Relaxed point defects in Hf4Os7Ge6 (Im-3m)

Each is one defect in a periodic cell, named by the atoms that it adds and removes. Nearby atoms may have rearranged, and its site needn't be the most stable one. Unless it was free, the lattice is the bulk crystal's, which may come from another functional.

One interstitial Os atom (Ge24Hf16Os29, charge +4), loosely relaxed in r2SCAN:
69
Lattice="-8.1358 -8.1358 0 -8.1358 0 -8.1358 0 -8.1358 -8.1358" pbc="T T T"
Ge -12.193 -12.268 -14.738
Hf -9.848 -9.938 -14.549
Hf -14.151 -14.188 -14.15
Ge -8.108 -8.016 -13.776
Os -12.187 -10.192 -13.581
Os -10.192 -8.257 -12.251
Ge -12.193 -14.854 -12.209
Ge -14.674 -12.111 -12.23
Ge -9.704 -12.108 -12.229
Os -8.116 -10.138 -12.241
Os -6.107 -8.196 -12.199
Os -8.133 -6.067 -12.187
Os -12.189 -12.423 -12.126
Ge -12.19 -9.891 -11.35
Ge -8.141 -8.027 -10.658
Hf -10.288 -14.143 -10.314
Hf -10.276 -5.985 -10.312
Hf -5.958 -6.008 -10.311
Os -8.122 -12.262 -10.181
Os -4.054 -8.221 -10.181
Os -8.123 -4.126 -10.181
Hf -6.247 -10.128 -10.094
Hf -14.507 -10.037 -9.953
Hf -9.873 -10.036 -9.951
Os -12.189 -7.976 -10.028
Ge -12.19 -12.133 -9.68
Ge -2.429 -8.006 -8.251
Os -6.102 -12.246 -8.154
Os -4.054 -10.109 -8.203
Os -8.137 -8.287 -8.165
Ge -5.677 -8.007 -8.249
Os -4.054 -6.06 -8.153
Os -10.143 -4.11 -8.153
Os -8.105 -0.15 -8.164
Ge -8.136 -13.882 -8.143
Os -10.176 -12.276 -8.129
Ge -8.154 -10.806 -8.138
Os -12.189 -10.131 -8.087
Ge -13.772 -8.052 -8.076
Ge -10.606 -8.05 -8.075
Os -12.19 -6.053 -8.14
Ge -8.109 -5.747 -8.141
Os -6.068 -4.139 -8.128
Ge -8.09 -2.671 -8.137
Ge -4.053 -3.982 -6.555
Hf -6.393 -9.938 -6.412
Os -4.053 -7.927 -6.29
Hf -10.079 -10.103 -6.196
Hf -6.164 -1.969 -6.195
Os -8.129 -12.227 -6.091
Os -12.19 -8.211 -6.085
Os -8.115 -4.093 -6.09
Hf -10.236 -6.046 -6.006
Hf -5.999 -5.937 -5.907
Hf -2.106 -5.938 -5.91
Ge -8.137 -8.012 -5.642
Os -8.127 -10.138 -4.106
Os -6.052 -8.256 -4.116
Os -10.137 -8.194 -4.063
Ge -4.054 -6.718 -4.077
Os -8.111 -6.067 -4.051
Os -4.054 -4.219 -4.062
Ge -6.541 -3.963 -4.059
Ge -1.567 -3.963 -4.061
Ge -4.054 -1.683 -4.056
Ge -8.102 -8.028 -2.522
Hf -5.966 -5.986 -2.176
Hf -1.861 -1.993 -1.96
Ge -4.054 -3.986 -1.575

One interstitial Os atom (Ge24Hf16Os29, charge -2), loosely relaxed in r2SCAN:
69
Lattice="-8.1358 -8.1358 0 -8.1358 0 -8.1358 0 -8.1358 -8.1358" pbc="T T T"
Ge -12.292 -12.223 -14.864
Os -9.763 -8.547 -14.611
Hf -14.036 -14.087 -14.152
Hf -10.505 -10.667 -13.904
Ge -7.688 -7.921 -13.924
Os -12.161 -12.34 -12.303
Os -8.189 -10.129 -12.33
Ge -12.204 -14.788 -12.18
Os -6.04 -8.18 -12.221
Os -8.126 -6.072 -12.224
Ge -14.674 -12.181 -12.148
Ge -9.603 -12.238 -12.1
Ge -12.341 -9.806 -12.062
Os -10.295 -8.2 -12.081
Ge -8.184 -8.078 -10.764
Hf -10.205 -14.126 -10.316
Os -8.103 -12.234 -10.167
Os -4.086 -8.161 -10.21
Hf -10.193 -6.083 -10.211
Hf -10 -10.089 -10.079
Os -12.2 -8.152 -10.132
Hf -6.176 -6.229 -10.104
Os -8.115 -4.094 -10.14
Hf -14.438 -10.02 -10.014
Hf -6.27 -9.983 -10.043
Ge -12.26 -12.174 -9.781
Ge -2.41 -7.936 -8.524
Os -8.069 -8.231 -8.262
Os -10.16 -12.223 -8.186
Os -6.103 -12.216 -8.199
Os -12.158 -10.17 -8.172
Os -12.179 -6.11 -8.212
Os -4.06 -6.076 -8.188
Os -10.174 -4.09 -8.187
Os -6.126 -4.089 -8.181
Ge -8.137 -13.818 -8.125
Ge -8.14 -10.698 -8.093
Os -3.963 -10.12 -8.087
Ge -13.686 -8.124 -8.063
Ge -10.572 -8.111 -8.109
Ge -5.571 -8.098 -8.081
Ge -8.154 -5.696 -8.097
Ge -8.222 -2.481 -7.992
Ge -4.057 -4.042 -6.671
Hf -6.139 -10.152 -6.168
Os -8.124 -12.235 -6.115
Hf -10.184 -10.228 -6.099
Os -12.143 -8.199 -6.107
Os -8.108 -4.101 -6.099
Hf -6.007 -2.129 -6.101
Os -4.195 -8.179 -6.01
Hf -10.301 -5.974 -6.006
Hf -5.952 -5.995 -6.038
Hf -2.242 -6.015 -5.946
Ge -8.15 -8.109 -5.742
Os -10.164 -8.165 -4.158
Os -4.038 -4.123 -4.183
Os -8.126 -10.183 -4.145
Os -6.137 -8.159 -4.101
Os -8.09 -6.103 -4.123
Ge -1.538 -4.052 -4.061
Ge -4.156 -6.589 -3.971
Ge -6.54 -4.03 -4.01
Ge -4.038 -1.635 -4.042
Ge -8.192 -8.1 -2.655
Hf -6.186 -6.232 -1.958
Hf -1.876 -2.023 -2.026
Ge -4.098 -4.019 -1.645
Os -7.933 -8.166 -0.283

One interstitial Os atom (Ge24Hf16Os29, charge +3, atomic moments summing to 1 μB), loosely relaxed in r2SCAN:
69
Lattice="-8.1358 -8.1358 0 -8.1358 0 -8.1358 0 -8.1358 -8.1358" pbc="T T T"
Ge -12.191 -12.276 -14.74
Hf -9.85 -9.945 -14.533
Hf -14.155 -14.186 -14.146
Ge -8.115 -8.016 -13.774
Os -12.188 -10.214 -13.564
Ge -12.191 -14.853 -12.21
Ge -14.676 -12.115 -12.23
Ge -9.703 -12.114 -12.23
Os -8.114 -10.142 -12.241
Os -10.195 -8.26 -12.247
Os -6.105 -8.196 -12.203
Os -8.145 -6.07 -12.193
Os -12.189 -12.427 -12.126
Ge -12.19 -9.897 -11.334
Ge -8.135 -8.03 -10.662
Hf -10.277 -14.142 -10.308
Hf -10.275 -5.983 -10.311
Hf -5.968 -6.007 -10.307
Os -8.123 -12.261 -10.182
Os -4.054 -8.192 -10.183
Os -8.121 -4.125 -10.182
Hf -6.224 -10.119 -10.091
Hf -14.515 -10.033 -9.953
Hf -9.865 -10.033 -9.952
Os -12.19 -7.976 -10.026
Ge -12.19 -12.137 -9.682
Os -6.101 -12.251 -8.153
Os -4.054 -10.117 -8.18
Os -8.136 -8.286 -8.163
Ge -5.667 -8.016 -8.244
Ge -2.441 -8.016 -8.244
Os -4.054 -6.059 -8.176
Os -10.142 -4.115 -8.153
Os -8.107 -0.15 -8.163
Ge -8.14 -13.881 -8.144
Os -10.174 -12.26 -8.134
Ge -8.143 -10.802 -8.14
Os -12.189 -10.126 -8.092
Ge -13.776 -8.047 -8.078
Ge -10.603 -8.046 -8.077
Os -12.19 -6.056 -8.138
Ge -8.104 -5.744 -8.144
Os -6.069 -4.125 -8.134
Ge -8.1 -2.666 -8.141
Ge -4.054 -3.976 -6.559
Hf -6.392 -9.945 -6.397
Os -4.054 -7.928 -6.265
Hf -10.072 -10.1 -6.201
Hf -6.172 -1.964 -6.201
Os -8.127 -12.226 -6.094
Os -12.19 -8.209 -6.089
Os -8.117 -4.09 -6.094
Hf -10.227 -6.047 -6.008
Hf -5.978 -5.946 -5.932
Hf -2.129 -5.946 -5.932
Ge -8.13 -8.015 -5.639
Os -8.13 -10.142 -4.106
Os -6.049 -8.26 -4.111
Os -10.139 -8.196 -4.067
Ge -4.055 -6.712 -4.072
Os -8.1 -6.07 -4.057
Os -4.054 -4.212 -4.058
Ge -6.541 -3.969 -4.065
Ge -1.567 -3.969 -4.065
Ge -4.054 -1.675 -4.059
Ge -8.109 -8.03 -2.526
Hf -5.969 -5.984 -2.175
Hf -1.884 -1.984 -1.956
Ge -4.054 -3.986 -1.571

One interstitial Os atom (Ge24Hf16Os29, charge +1, atomic moments summing to 1 μB), loosely relaxed in r2SCAN:
69
Lattice="-8.1358 -8.1358 0 -8.1358 0 -8.1358 0 -8.1358 -8.1358" pbc="T T T"
Ge -12.19 -12.269 -14.736
Hf -9.86 -9.953 -14.515
Hf -14.138 -14.186 -14.128
Ge -8.125 -8.017 -13.773
Os -12.188 -10.228 -13.547
Ge -12.19 -14.856 -12.21
Ge -14.674 -12.112 -12.233
Ge -9.705 -12.112 -12.233
Os -8.11 -10.147 -12.242
Os -10.196 -8.256 -12.237
Os -6.105 -8.198 -12.209
Os -8.153 -6.073 -12.198
Os -12.19 -12.444 -12.101
Ge -12.188 -9.93 -11.318
Ge -8.129 -8.029 -10.665
Hf -10.278 -14.129 -10.306
Hf -10.291 -5.975 -10.318
Hf -5.966 -5.993 -10.306
Os -8.128 -12.263 -10.185
Os -4.054 -8.164 -10.19
Os -8.116 -4.127 -10.186
Hf -6.204 -10.116 -10.085
Hf -14.528 -10.029 -9.959
Hf -9.851 -10.03 -9.958
Os -12.191 -7.99 -10.033
Ge -12.19 -12.119 -9.662
Os -6.099 -12.261 -8.152
Os -4.054 -10.111 -8.175
Os -8.134 -8.292 -8.163
Ge -5.66 -8.024 -8.249
Ge -2.448 -8.025 -8.248
Os -4.054 -6.053 -8.206
Os -10.145 -4.126 -8.152
Os -8.109 -0.157 -8.163
Ge -8.138 -13.883 -8.145
Os -10.167 -12.253 -8.132
Ge -8.129 -10.803 -8.142
Os -12.19 -10.126 -8.084
Ge -13.777 -8.046 -8.084
Ge -10.603 -8.046 -8.085
Os -12.19 -6.059 -8.133
Ge -8.105 -5.747 -8.146
Os -6.076 -4.117 -8.133
Ge -8.114 -2.668 -8.144
Ge -4.054 -3.972 -6.556
Hf -6.382 -9.953 -6.378
Os -4.054 -7.911 -6.264
Hf -10.061 -10.093 -6.213
Hf -6.184 -1.957 -6.213
Os -8.119 -12.227 -6.098
Os -12.19 -8.189 -6.089
Os -8.125 -4.091 -6.098
Hf -10.241 -6.051 -5.993
Hf -2.156 -5.959 -5.95
Hf -5.952 -5.958 -5.95
Ge -8.119 -8.018 -5.638
Os -8.133 -10.147 -4.107
Os -6.049 -8.255 -4.101
Os -10.138 -8.198 -4.073
Ge -4.055 -6.714 -4.072
Os -8.091 -6.073 -4.062
Ge -6.543 -3.973 -4.074
Ge -1.565 -3.974 -4.075
Ge -4.054 -1.668 -4.065
Os -4.054 -4.206 -4.05
Ge -8.115 -8.03 -2.529
Hf -5.955 -5.976 -2.182
Hf -1.906 -1.982 -1.95
Ge -4.055 -3.971 -1.563

One interstitial Os atom (Ge24Hf16Os29, charge -1, atomic moments summing to 1 μB), loosely relaxed in r2SCAN:
69
Lattice="-8.1358 -8.1358 0 -8.1358 0 -8.1358 0 -8.1358 -8.1358" pbc="T T T"
Ge -12.29 -12.23 -14.87
Os -9.755 -8.525 -14.57
Hf -14.035 -14.082 -14.158
Hf -10.514 -10.678 -13.905
Ge -7.657 -7.936 -13.931
Os -12.163 -12.335 -12.304
Os -8.185 -10.136 -12.338
Ge -12.203 -14.783 -12.18
Ge -14.675 -12.185 -12.151
Os -6.034 -8.183 -12.214
Os -8.126 -6.075 -12.237
Ge -9.609 -12.242 -12.098
Ge -12.347 -9.807 -12.065
Os -10.308 -8.21 -12.092
Ge -8.184 -8.085 -10.779
Hf -10.21 -14.132 -10.307
Os -8.104 -12.234 -10.165
Os -4.073 -8.159 -10.207
Hf -10.164 -6.1 -10.188
Hf -10.003 -10.091 -10.084
Os -12.202 -8.149 -10.134
Hf -6.174 -6.225 -10.113
Os -8.116 -4.099 -10.146
Hf -14.437 -10.017 -10.017
Hf -6.267 -9.984 -10.048
Ge -12.262 -12.173 -9.78
Ge -2.413 -7.946 -8.497
Os -8.074 -8.22 -8.274
Os -10.163 -12.219 -8.186
Os -6.106 -12.207 -8.202
Os -12.161 -10.167 -8.174
Os -12.178 -6.112 -8.214
Os -4.065 -6.076 -8.189
Os -10.169 -4.096 -8.188
Os -6.131 -4.083 -8.182
Ge -8.143 -13.816 -8.122
Ge -8.145 -10.689 -8.094
Os -3.96 -10.121 -8.087
Ge -13.689 -8.125 -8.062
Ge -10.575 -8.118 -8.107
Ge -5.577 -8.097 -8.084
Ge -8.149 -5.694 -8.098
Ge -8.217 -2.483 -8.004
Ge -4.064 -4.041 -6.677
Hf -6.132 -10.157 -6.172
Os -8.121 -12.224 -6.113
Hf -10.194 -10.234 -6.093
Os -12.144 -8.198 -6.103
Os -8.116 -4.102 -6.097
Hf -5.997 -2.138 -6.095
Os -4.197 -8.174 -6.014
Hf -10.3 -5.986 -6.011
Hf -5.962 -5.991 -6.027
Hf -2.248 -5.985 -5.962
Ge -8.147 -8.108 -5.748
Os -10.162 -8.165 -4.154
Os -4.043 -4.118 -4.19
Os -8.12 -10.181 -4.147
Os -6.135 -8.16 -4.105
Os -8.097 -6.1 -4.122
Ge -1.542 -4.059 -4.05
Ge -4.147 -6.582 -3.97
Ge -6.541 -4.028 -4.003
Ge -4.036 -1.635 -4.037
Ge -8.191 -8.097 -2.647
Hf -6.187 -6.236 -1.957
Hf -1.878 -2.02 -2.027
Ge -4.094 -4.025 -1.65
Os -7.942 -8.163 -0.268

One interstitial Ge atom (Ge25Hf16Os28, charge +2), loosely relaxed in r2SCAN:
69
Lattice="-8.1358 -8.1358 0 -8.1358 0 -8.1358 0 -8.1358 -8.1358" pbc="T T T"
Ge -12.163 -12.124 -14.698
Hf -10.124 -10.085 -14.283
Hf -14.095 -14.033 -13.952
Ge -8.067 -8.146 -13.763
Ge -14.897 -12.244 -12.253
Ge -12.09 -14.67 -12.179
Os -12.358 -12.165 -12.226
Ge -9.812 -12.21 -12.201
Os -8.173 -10.154 -12.197
Ge -12.076 -9.651 -12.248
Os -10.146 -8.118 -12.175
Os -6.072 -8.103 -12.177
Os -8.182 -6.115 -12.185
Hf -14.052 -10.445 -10.686
Ge -8.064 -8.127 -10.622
Os -8.186 -12.218 -10.165
Hf -6.047 -10.226 -10.243
Os -4.096 -8.095 -10.17
Hf -6.039 -6.002 -10.245
Os -8.201 -4.098 -10.188
Hf -10.103 -10.036 -10.065
Os -12.328 -8.13 -10.145
Hf -10.042 -14.344 -10.035
Hf -10.066 -6.239 -10.038
Ge -12.13 -12.242 -9.719
Ge -14.27 -9.564 -8.325
Os -4.119 -6.094 -8.165
Os -12.088 -5.959 -8.165
Os -6.081 -4.012 -8.178
Ge -8.044 -13.742 -8.12
Os -10.138 -12.208 -8.142
Os -6.078 -12.139 -8.146
Ge -8.07 -10.604 -8.149
Os -12.03 -10.259 -8.054
Os -4.101 -10.121 -8.108
Ge -10.763 -8.117 -8.131
Os -8.253 -8.105 -8.132
Ge -5.727 -8.115 -8.139
Ge -2.579 -8.133 -8.128
Os -0.109 -8.134 -8.112
Ge -8.071 -5.607 -8.145
Os -10.183 -4.065 -8.138
Ge -8.261 -2.567 -8.128
Ge -13.956 -7.34 -8.041
Ge -4.005 -4.136 -6.543
Hf -10.044 -10.003 -6.228
Hf -10.059 -6.216 -6.221
Hf -1.947 -6.189 -6.193
Os -8.196 -12.168 -6.128
Os -12.245 -8.1 -6.087
Os -4.106 -8.108 -6.104
Os -8.196 -4.043 -6.092
Hf -6.045 -10.224 -6.031
Hf -6.09 -6.008 -6.049
Hf -5.917 -2.209 -5.778
Ge -8.063 -8.124 -5.64
Os -8.175 -10.161 -4.108
Os -10.121 -8.103 -4.061
Os -6.07 -8.109 -4.088
Ge -3.992 -6.542 -4.066
Ge -6.711 -4.061 -4.063
Ge -1.68 -4.063 -4.085
Os -4.222 -4.029 -4.063
Ge -3.967 -1.521 -4.055
Os -8.161 -6.106 -4.045
Ge -8.039 -8.162 -2.481
Hf -5.981 -5.875 -2.25
Hf -2.019 -1.96 -1.995
Ge -4.027 -3.981 -1.587

One interstitial Ge atom (Ge25Hf16Os28, charge +4), loosely relaxed in r2SCAN:
69
Lattice="-8.1358 -8.1358 0 -8.1358 0 -8.1358 0 -8.1358 -8.1358" pbc="T T T"
Ge -12.136 -12.146 -14.721
Hf -10.062 -10.12 -14.343
Hf -13.934 -14.113 -13.849
Ge -8.111 -8.071 -13.804
Ge -12.157 -14.923 -12.193
Os -12.187 -12.396 -12.241
Ge -14.691 -12.113 -12.202
Ge -9.689 -12.116 -12.247
Os -8.118 -10.155 -12.23
Ge -12.192 -9.833 -12.213
Os -10.138 -8.201 -12.218
Os -6.091 -8.199 -12.209
Os -8.119 -6.079 -12.205
Ge -8.121 -8.057 -10.655
Hf -10.382 -14.083 -10.525
Os -8.117 -12.328 -10.183
Os -12.176 -8.2 -10.172
Os -4.053 -8.198 -10.162
Hf -10.226 -6.08 -10.249
Hf -6.011 -6.078 -10.246
Os -8.12 -4.14 -10.185
Hf -14.359 -10.103 -10.105
Hf -9.987 -10.084 -10.085
Hf -6.255 -10.07 -10.081
Ge -12.257 -12.142 -9.763
Os -10.249 -12.07 -8.192
Os -5.986 -12.035 -8.205
Os -8.122 -8.262 -8.175
Os -12.279 -6.076 -8.192
Os -3.997 -6.076 -8.199
Os -10.157 -4.135 -8.16
Os -6.087 -4.127 -8.159
Os -8.109 -0.149 -8.177
Ge -6.892 -14.181 -8.102
Ge -9.19 -14.144 -8.138
Ge -8.124 -10.761 -8.141
Os -12.186 -10.163 -8.144
Os -4.034 -10.151 -8.141
Ge -13.707 -8.186 -8.149
Ge -10.619 -8.051 -8.147
Ge -5.623 -8.053 -8.146
Ge -2.511 -8.134 -8.147
Ge -8.121 -5.733 -8.135
Ge -8.117 -2.623 -8.131
Ge -4.1 -4.018 -6.588
Os -8.11 -12.34 -6.151
Hf -10.037 -10.105 -6.23
Hf -6.204 -10.095 -6.236
Hf -6.16 -1.998 -6.188
Os -12.177 -8.234 -6.117
Os -4.049 -8.23 -6.125
Os -8.119 -4.091 -6.104
Hf -10.273 -6.051 -6.034
Hf -5.966 -6.051 -6.038
Hf -2.283 -5.984 -5.768
Ge -8.119 -8.061 -5.686
Os -8.116 -10.165 -4.154
Os -10.13 -8.216 -4.097
Os -6.096 -8.209 -4.107
Ge -4.055 -6.781 -4.073
Os -8.119 -6.084 -4.086
Os -4.048 -4.262 -4.114
Ge -6.549 -3.977 -4.112
Ge -1.547 -3.983 -4.071
Ge -4.036 -1.698 -4.07
Ge -8.11 -8.056 -2.533
Hf -5.848 -5.941 -2.413
Hf -1.869 -1.954 -1.954
Ge -3.976 -4 -1.633

One interstitial Ge atom (Ge25Hf16Os28, charge -2), loosely relaxed in r2SCAN:
69
Lattice="-8.1358 -8.1358 0 -8.1358 0 -8.1358 0 -8.1358 -8.1358" pbc="T T T"
Os -8.223 -8.224 -16.246
Ge -12.148 -12.184 -14.685
Hf -10.04 -10.084 -14.367
Hf -14.081 -14.153 -13.974
Ge -8.062 -8.104 -13.766
Ge -12.123 -14.803 -12.185
Os -12.305 -12.321 -12.191
Ge -14.788 -12.188 -12.203
Ge -9.772 -12.196 -12.221
Os -8.155 -10.16 -12.23
Ge -12.146 -9.8 -12.208
Os -10.139 -8.188 -12.204
Os -6.072 -8.2 -12.166
Os -8.175 -6.116 -12.154
Ge -8.091 -8.132 -10.631
Hf -14.211 -10.276 -10.268
Hf -6.016 -6.047 -10.28
Hf -10.204 -14.244 -10.227
Os -8.194 -12.245 -10.186
Os -12.201 -8.195 -10.18
Os -4.079 -8.18 -10.15
Os -8.169 -4.117 -10.153
Hf -6.164 -10.22 -10.105
Hf -10.127 -6.222 -10.073
Hf -10.029 -10.092 -10.028
Ge -12.205 -12.24 -9.722
Os -10.26 -12.208 -8.151
Os -4.128 -6.145 -8.167
Os -10.153 -4.098 -8.161
Os -6.062 -12.156 -8.092
Ge -8.123 -10.749 -8.125
Os -12.169 -10.278 -8.125
Os -4.074 -10.179 -8.123
Ge -10.718 -8.172 -8.133
Os -8.221 -8.236 -8.136
Ge -5.705 -8.138 -8.136
Ge -2.55 -8.093 -8.123
Os -12.104 -6.102 -8.107
Ge -8.097 -5.718 -8.13
Os -6.104 -4.149 -8.141
Ge -8.042 -2.562 -8.115
Ge -8.491 -13.748 -8.042
Ge -13.783 -8.577 -8.02
Ge -4.071 -4.12 -6.586
Hf -10.063 -10.092 -6.22
Hf -10.168 -6.199 -6.165
Os -8.176 -12.22 -6.053
Hf -6.139 -10.212 -6.144
Os -12.209 -8.21 -6.056
Os -4.086 -8.228 -6.111
Os -8.177 -4.103 -6.125
Hf -2.119 -6.112 -6.023
Hf -6.02 -6.049 -6.014
Hf -5.987 -2.181 -5.948
Ge -8.092 -8.146 -5.636
Os -8.145 -10.167 -4.059
Os -6.069 -8.206 -4.114
Ge -3.941 -6.694 -4.112
Os -8.169 -6.119 -4.107
Os -4.163 -4.153 -4.135
Ge -6.699 -3.989 -4.114
Os -10.127 -8.181 -4.042
Ge -1.641 -4.051 -4.032
Ge -3.997 -1.65 -4.015
Hf -5.861 -5.894 -2.612
Ge -8.026 -8.063 -2.471
Hf -1.869 -1.907 -1.888
Ge -4.009 -4.044 -1.592
Ge -6.395 -6.455 -0.336

One interstitial Ge atom (Ge25Hf16Os28, charge +1, atomic moments summing to 0.9 μB), relaxed in r2SCAN:
69
Lattice="-8.1358 -8.1358 0 -8.1358 0 -8.1358 0 -8.1358 -8.1358" pbc="T T T"
Ge -12.164 -12.126 -14.701
Hf -10.124 -10.084 -14.284
Hf -14.086 -14.019 -13.944
Ge -8.063 -8.147 -13.768
Ge -12.091 -14.676 -12.173
Ge -14.89 -12.236 -12.242
Os -12.346 -12.176 -12.229
Ge -9.808 -12.209 -12.191
Os -8.169 -10.157 -12.199
Ge -12.073 -9.656 -12.249
Os -10.14 -8.119 -12.184
Os -6.072 -8.11 -12.18
Os -8.175 -6.113 -12.188
Hf -14.052 -10.411 -10.683
Ge -8.066 -8.125 -10.625
Os -8.183 -12.222 -10.162
Hf -6.051 -10.228 -10.243
Os -12.287 -8.116 -10.155
Os -4.102 -8.096 -10.17
Hf -6.042 -5.992 -10.241
Os -8.2 -4.091 -10.18
Hf -10.1 -10.036 -10.056
Hf -10.041 -14.351 -10.034
Hf -10.066 -6.229 -10.045
Ge -12.137 -12.235 -9.72
Ge -14.297 -9.563 -8.355
Os -4.107 -6.097 -8.169
Os -12.09 -5.971 -8.172
Ge -8.044 -13.742 -8.121
Os -10.139 -12.213 -8.145
Os -6.076 -12.146 -8.141
Ge -8.07 -10.612 -8.15
Os -12.047 -10.252 -8.057
Os -4.108 -10.124 -8.11
Ge -10.764 -8.112 -8.132
Os -8.254 -8.113 -8.134
Ge -5.73 -8.113 -8.139
Ge -2.592 -8.139 -8.131
Os -0.14 -8.124 -8.122
Ge -8.08 -5.613 -8.136
Os -10.186 -4.066 -8.134
Os -6.083 -4.042 -8.148
Ge -8.263 -2.569 -8.118
Ge -13.986 -7.331 -8.009
Ge -3.995 -4.131 -6.543
Hf -10.044 -10.002 -6.237
Hf -10.074 -6.2 -6.217
Hf -1.943 -6.196 -6.204
Os -8.194 -12.168 -6.125
Os -12.247 -8.103 -6.084
Os -4.109 -8.109 -6.106
Os -8.188 -4.042 -6.083
Hf -6.049 -10.223 -6.037
Hf -6.076 -5.994 -6.048
Hf -5.921 -2.206 -5.801
Ge -8.068 -8.117 -5.641
Os -8.174 -10.16 -4.112
Os -10.125 -8.107 -4.064
Os -6.07 -8.113 -4.099
Ge -3.984 -6.544 -4.071
Ge -6.702 -4.061 -4.057
Ge -1.676 -4.067 -4.082
Os -4.215 -4.037 -4.058
Ge -3.97 -1.53 -4.055
Os -8.163 -6.105 -4.043
Ge -8.038 -8.162 -2.483
Hf -5.963 -5.897 -2.25
Hf -2.013 -1.948 -1.996
Ge -4.024 -3.983 -1.584

One interstitial Ge atom (Ge25Hf16Os28, charge +3, atomic moments summing to 1 μB), loosely relaxed in r2SCAN:
69
Lattice="-8.1358 -8.1358 0 -8.1358 0 -8.1358 0 -8.1358 -8.1358" pbc="T T T"
Ge -12.13 -12.152 -14.724
Hf -10.069 -10.118 -14.343
Hf -13.922 -14.126 -13.855
Ge -8.113 -8.073 -13.804
Ge -12.153 -14.922 -12.189
Os -12.187 -12.401 -12.242
Ge -14.698 -12.119 -12.218
Ge -9.686 -12.113 -12.238
Os -8.118 -10.151 -12.232
Ge -12.192 -9.839 -12.208
Os -10.143 -8.203 -12.216
Os -6.086 -8.202 -12.207
Os -8.118 -6.09 -12.21
Ge -8.121 -8.059 -10.655
Hf -10.377 -14.085 -10.508
Hf -10.229 -6.073 -10.26
Hf -6.013 -6.074 -10.256
Os -8.119 -12.336 -10.183
Os -12.178 -8.201 -10.172
Os -4.052 -8.199 -10.164
Os -8.12 -4.137 -10.19
Hf -14.365 -10.096 -10.095
Hf -9.98 -10.074 -10.067
Hf -6.26 -10.067 -10.07
Ge -12.268 -12.144 -9.764
Os -10.277 -12.062 -8.194
Os -5.959 -12.029 -8.207
Ge -8.121 -10.788 -8.15
Os -8.123 -8.275 -8.172
Os -12.229 -6.085 -8.19
Os -4.042 -6.082 -8.196
Os -10.145 -4.126 -8.159
Os -6.097 -4.118 -8.158
Os -8.108 -0.139 -8.179
Ge -6.899 -14.156 -8.094
Ge -9.169 -14.106 -8.127
Os -12.198 -10.16 -8.137
Os -4.026 -10.147 -8.137
Ge -13.702 -8.167 -8.149
Ge -10.615 -8.057 -8.147
Ge -5.627 -8.061 -8.148
Ge -2.512 -8.116 -8.147
Ge -8.12 -5.739 -8.14
Ge -8.119 -2.614 -8.13
Ge -4.109 -4.021 -6.587
Os -8.109 -12.372 -6.174
Hf -10.021 -10.1 -6.243
Hf -6.216 -10.094 -6.246
Hf -6.163 -1.991 -6.194
Os -12.174 -8.237 -6.113
Os -4.053 -8.232 -6.12
Os -8.12 -4.096 -6.105
Hf -10.271 -6.051 -6.034
Hf -5.97 -6.051 -6.036
Hf -2.298 -5.997 -5.779
Ge -8.118 -8.065 -5.683
Os -8.116 -10.162 -4.141
Os -10.131 -8.215 -4.1
Os -6.095 -8.21 -4.107
Ge -4.058 -6.781 -4.067
Os -8.118 -6.089 -4.095
Os -4.048 -4.266 -4.112
Ge -6.553 -3.973 -4.106
Ge -1.538 -3.991 -4.089
Ge -4.036 -1.703 -4.068
Ge -8.111 -8.053 -2.532
Hf -5.851 -5.939 -2.404
Hf -1.867 -1.95 -1.949
Ge -3.965 -4.002 -1.63

One interstitial Ge atom (Ge25Hf16Os28, charge -1, atomic moments summing to 1 μB), loosely relaxed in r2SCAN:
69
Lattice="-8.1358 -8.1358 0 -8.1358 0 -8.1358 0 -8.1358 -8.1358" pbc="T T T"
Os -8.224 -8.23 -16.246
Ge -12.15 -12.178 -14.684
Hf -10.039 -10.081 -14.375
Hf -14.082 -14.151 -13.975
Ge -8.067 -8.11 -13.77
Ge -12.129 -14.805 -12.184
Os -12.301 -12.325 -12.191
Ge -14.784 -12.19 -12.203
Ge -9.776 -12.185 -12.221
Os -8.165 -10.163 -12.233
Ge -12.144 -9.802 -12.21
Os -10.136 -8.198 -12.206
Os -6.074 -8.19 -12.165
Os -8.164 -6.117 -12.155
Ge -8.087 -8.128 -10.63
Hf -14.212 -10.278 -10.269
Hf -6.017 -6.049 -10.276
Hf -10.209 -14.245 -10.232
Os -8.186 -12.252 -10.183
Os -12.209 -8.189 -10.174
Os -4.083 -8.18 -10.152
Os -8.168 -4.124 -10.155
Hf -6.163 -10.216 -10.109
Hf -10.127 -6.22 -10.076
Hf -10.033 -10.091 -10.038
Ge -12.21 -12.244 -9.722
Os -4.125 -6.146 -8.169
Os -10.152 -4.094 -8.154
Os -10.254 -12.193 -8.148
Os -6.069 -12.174 -8.102
Ge -8.132 -10.739 -8.119
Os -12.15 -10.276 -8.123
Os -4.07 -10.18 -8.123
Ge -10.709 -8.174 -8.124
Os -8.215 -8.234 -8.139
Ge -5.702 -8.135 -8.136
Ge -2.55 -8.093 -8.125
Os -12.119 -6.1 -8.116
Ge -8.095 -5.717 -8.127
Os -6.102 -4.152 -8.142
Ge -8.041 -2.568 -8.115
Ge -8.491 -13.755 -8.042
Ge -13.781 -8.587 -8.025
Ge -4.073 -4.121 -6.586
Hf -10.068 -10.095 -6.205
Hf -10.18 -6.188 -6.155
Os -8.181 -12.216 -6.057
Hf -6.14 -10.21 -6.145
Os -12.205 -8.217 -6.058
Os -4.086 -8.231 -6.111
Os -8.182 -4.098 -6.119
Hf -6.022 -6.056 -6.017
Hf -2.124 -6.108 -6.019
Hf -5.991 -2.178 -5.949
Ge -8.094 -8.139 -5.638
Os -8.146 -10.165 -4.064
Os -6.068 -8.199 -4.108
Ge -3.94 -6.695 -4.11
Os -8.163 -6.112 -4.097
Os -4.159 -4.152 -4.137
Ge -6.692 -3.99 -4.112
Os -10.126 -8.184 -4.046
Ge -1.639 -4.049 -4.033
Ge -3.994 -1.651 -4.017
Hf -5.852 -5.889 -2.606
Ge -8.026 -8.06 -2.47
Hf -1.865 -1.909 -1.887
Ge -4.008 -4.042 -1.595
Ge -6.404 -6.473 -0.341
